Crystal record: ZnCd2Al3Bi3Se3 (Cm)

This crystal was built from CdAlBiTe (R3m; itself a constructed crystal) by replacing 33.3% of the Cd by Zn in an ordered pattern, then replacing Te by Se.

We optimised the atoms and lattice with plane-wave r2SCAN in our DFT code, keeping the symmetry. We then ran the hybrid HSE06 (VASP) on the result. For comparison we relaxed it with PBEsol (our DFT code).

Computing times, on virtual CPUs of a shared Intel Xeon server
Method | k-points | One run
r2SCAN (our DFT code) | 4×4×4 | 3.5 min on 2 CPUs
PBEsol (our DFT code) | 4×4×4 | 2.4 min on 2 CPUs
r2SCAN+D3(BJ)-ATM (our DFT code) | 4×4×4 | 1.7 min on 2 CPUs
HSE06 (VASP) | 2×2×2 | not given
HSE12 (VASP) | 2×2×2 | not given
One run is the wall time to compute the 12-atom cell from scratch, at fixed geometry with those k-points, plus any analysis of its bands, orbitals and charges, which differs between methods.

Spin-orbit coupling is left out of the properties listed below, though the crystal holds Bi.

Property | Method and value
Band gap (eV) | r2SCAN gives 0.02, HSE06 gives 0.31, PBEsol gives 0.00
Formation energy (eV/atom) | r2SCAN gives −0.401, PBEsol gives −0.252
Volume per atom (Å³) | r2SCAN gives 29.39, PBEsol gives 28.93
Bulk modulus (GPa) | PBEsol gives 47
Shear modulus (GPa) | PBEsol gives 20

The r2SCAN gap is so narrow that the bands may be crossed or inverted. In ABINIT, PBEsol gives a formation energy of −0.299 eV/atom (while in our DFT code it gives −0.252 eV/atom). The hybrid HSE12 in the program VASP disagrees on the band gap, giving 0.55 eV.

At 0 K, r2SCAN finds no imaginary vibration at the zone centre.

data_ZnCd2Al3Bi3Se3
_symmetry_space_group_name_H-M 'Cm'
_symmetry_Int_Tables_number 8
_cell_length_a 7.592
_cell_length_b 13.162
_cell_length_c 7.496
_cell_angle_alpha 90
_cell_angle_beta 109.69
_cell_angle_gamma 90
loop_
_atom_site_label
_atom_site_fract_x
_atom_site_fract_y
_atom_site_fract_z
Al1 0.504 0 0.5142
Al2 0.0044 0.1624 0.5136
Zn1 0.9925 0 0.9772
Cd1 0.496 0.1677 0.9859
Se1 0.6348 0 0.86
Se2 0.1125 0.157 0.8586
Bi1 0.1232 0 0.3631
Bi2 0.1274 0.3317 0.3876